Relaxed point defects in InLiMg6O8 (I4/mmm)

Each is one defect in a periodic cell, named by the atoms that it adds and removes. Nearby atoms may have rearranged, and its site needn't be the most stable one. Unless it was free, the lattice is the bulk crystal's, which may come from another functional.

One interstitial H atom (HIn5Li5Mg30O40, charge +1), loosely relaxed in r2SCAN+rVV10:
81
Lattice="8.4558 -4.2279 0 4.2279 8.4558 0 6.3419 2.114 8.5519" pbc="T T T"
Li 6.255 -2.126 0.017
In 4.221 -0.014 0.008
O 6.34 -0.036 0
O 4.193 2.103 0.019
Li 6.341 2.108 0.027
O 8.453 2.103 0.002
Li 10.56 2.111 0.025
In 4.222 4.228 0.009
O 6.327 4.213 0.008
In 8.442 4.215 0.002
O 4.213 6.341 0.002
Li 6.33 6.328 0.029
O 8.436 6.332 0.007
Li 2.193 2.111 0.387
Mg 8.446 -2.124 2.23
O 10.559 -2.122 2.239
O 4.219 -0.011 2.192
Mg 6.334 -0.014 2.178
O 8.447 -0.023 2.182
Mg 10.554 0.016 2.192
Mg 4.243 2.105 2.203
O 6.335 2.102 2.206
Mg 8.441 2.103 2.17
O 10.553 2.115 2.208
Mg 12.668 2.113 2.177
O 4.209 4.222 2.191
Mg 6.324 4.223 2.17
O 8.443 4.222 2.186
Mg 10.559 4.223 2.173
O 12.672 4.236 2.186
O 6.326 6.335 2.207
Mg 8.44 6.334 2.173
O 10.575 6.331 2.195
Mg 6.332 8.428 2.196
Mg 6.329 2.097 4.249
Mg 6.322 6.341 4.248
Mg 10.557 -2.125 4.268
O 6.33 -0.013 4.28
Mg 8.439 -0.018 4.304
O 10.543 -0.001 4.28
Mg 12.636 -0.002 4.284
O 4.216 2.111 4.282
O 8.438 2.119 4.293
Mg 10.549 2.115 4.257
O 12.661 2.112 4.281
O 6.325 4.222 4.28
Mg 8.427 4.221 4.256
O 10.529 4.224 4.307
Mg 12.672 4.22 4.312
O 14.786 4.217 4.284
O 8.442 6.321 4.292
Mg 10.554 6.332 4.258
O 12.665 6.327 4.293
Mg 8.443 8.457 4.299
O 12.627 -0.003 6.34
Mg 6.157 4.22 6.31
O 8.442 8.464 6.348
Mg 12.655 -2.135 6.38
O 8.437 -0.023 6.352
Mg 10.549 -0.015 6.383
Mg 8.446 2.011 6.377
O 6.334 2.121 6.359
O 10.541 2.119 6.377
Mg 12.657 2.117 6.381
O 14.789 2.093 6.359
O 8.448 4.224 6.368
Mg 10.626 4.224 6.402
O 12.676 4.217 6.36
Mg 14.774 4.224 6.384
O 10.544 6.325 6.378
Mg 12.672 6.338 6.39
O 14.78 6.331 6.372
Mg 8.446 6.431 6.376
Mg 10.555 8.449 6.384
H 7.98 4.218 7.219
O 14.975 -0.006 8.408
O 8.453 2.126 8.548
In 14.793 2.105 8.549
O 8.455 6.314 8.549
O 16.908 6.368 8.55
In 19.019 6.338 8.551

One interstitial H atom (HIn5Li5Mg30O40, charge -1), loosely relaxed in r2SCAN+rVV10:
81
Lattice="8.4558 -4.2279 0 4.2279 8.4558 0 6.3419 2.114 8.5519" pbc="T T T"
O 4.24 -2.119 0.001
In 8.458 0.003 0.008
Li 2.134 2.129 0.038
Li 6.335 2.1 0.003
Li 10.573 2.101 0.042
In 8.437 4.215 0.011
Li 6.306 -2.104 0.112
O 10.453 3.996 0.226
O 8.707 -2 0.252
Mg 12.681 2.142 2.141
Mg 8.492 -2.104 2.215
O 4.229 -0.011 2.182
Mg 6.347 -0.016 2.164
O 8.447 0.027 2.224
Mg 10.564 -0.006 2.171
Mg 4.235 2.106 2.173
O 6.333 2.106 2.19
Mg 8.464 2.11 2.173
O 10.576 2.074 2.237
O 4.24 4.232 2.179
Mg 6.339 4.23 2.175
O 8.412 4.225 2.226
Mg 10.555 4.195 2.204
O 12.691 4.233 2.184
O 6.345 6.345 2.198
Mg 8.447 6.332 2.175
O 10.563 6.328 2.203
Mg 6.332 8.461 2.153
O 10.629 -2.118 2.252
O 6.343 -0.041 4.242
Mg 12.668 0.019 4.246
Mg 6.36 2.09 4.218
Mg 10.57 2.101 4.247
O 12.685 2.148 4.238
Mg 6.336 6.343 4.241
Mg 10.567 6.335 4.241
Mg 10.596 -2.117 4.261
Mg 8.459 0.001 4.297
O 10.549 -0.012 4.251
O 4.244 2.108 4.269
O 8.479 2.116 4.252
O 6.331 4.231 4.262
Mg 8.441 4.221 4.306
O 10.565 4.231 4.28
Mg 12.689 4.226 4.291
O 14.804 4.223 4.279
O 8.451 6.339 4.278
O 12.692 6.328 4.281
Mg 8.461 8.452 4.301
O 12.572 0.111 6.188
O 6.457 1.993 6.197
O 8.488 -0.034 6.335
Mg 6.309 4.192 6.347
O 8.442 4.233 6.34
O 12.68 4.225 6.337
O 8.46 8.453 6.337
Mg 12.731 -2.093 6.365
Mg 10.57 0 6.356
Mg 8.451 2.102 6.365
O 10.544 2.137 6.356
Mg 12.671 2.118 6.355
O 14.791 2.1 6.358
Mg 10.558 4.231 6.378
Mg 14.809 4.223 6.385
Mg 8.449 6.34 6.386
O 10.576 6.338 6.355
Mg 12.695 6.335 6.373
O 14.818 6.331 6.365
Mg 10.588 8.454 6.365
H 13.674 -0.969 7.554
In 14.721 -2.022 8.503
O 8.433 2.105 8.545
In 10.551 2.113 8.542
O 12.667 2.081 8.549
O 10.569 4.236 8.548
O 14.732 4.197 8.544
O 12.679 6.338 8.547
O 8.486 6.401 8.546
In 10.574 6.367 8.546
O 10.597 8.497 8.543
Li 12.658 8.492 8.542
